Relaxed structures from a DFT study of gaseous MoMeCl4; name: tetrachloro(methyl)molybdenum

They can include metastable forms and fragments. An ion may have rearranged or come apart. Learned potentials proposed many of the starting structures.

The neutral form of MoMeCl4 (1 C, 4 Cl, 3 H and 1 Mo atoms, doublet), relaxed in ωB97X-D3(BJ):
9
pbc="F F F"
Mo 0.014 -0.101 0.845
C -0.033 0.172 -1.226
H 0.715 0.869 -1.586
H -0.043 -0.762 -1.78
H -1.033 0.63 -1.276
Cl -1.002 -2.08 0.343
Cl 1.633 -1.243 1.883
Cl 1.386 1.72 0.813
Cl -1.639 0.795 1.984

The cation of MoMeCl4 (1 C, 4 Cl, 3 H and 1 Mo atoms, charge +1, triplet), relaxed in ωB97X-D3(BJ):
9
pbc="F F F"
Mo 0.37 0.171 1.646
C -0.367 -0.146 -1.616
H 0.418 0.593 -1.746
H -0.455 -0.81 -2.472
H -1.322 0.286 -1.331
Cl 0.152 -1.235 -0.251
Cl 1.005 -1.385 3.047
Cl 1.874 1.586 0.911
Cl -1.676 0.939 1.811

The anion of MoMeCl4 (1 C, 4 Cl, 3 H and 1 Mo atoms, charge -1, triplet), relaxed in ωB97X-D3(BJ):
9
pbc="F F F"
Mo 0.043 -0.13 0.823
C -0.005 0.159 -1.236
H 0.824 0.776 -1.581
H -0.091 -0.783 -1.775
H -0.943 0.722 -1.347
Cl -1.209 -2.139 0.479
Cl 1.803 -1.315 1.663
Cl 1.275 1.915 0.987
Cl -1.697 0.795 1.988
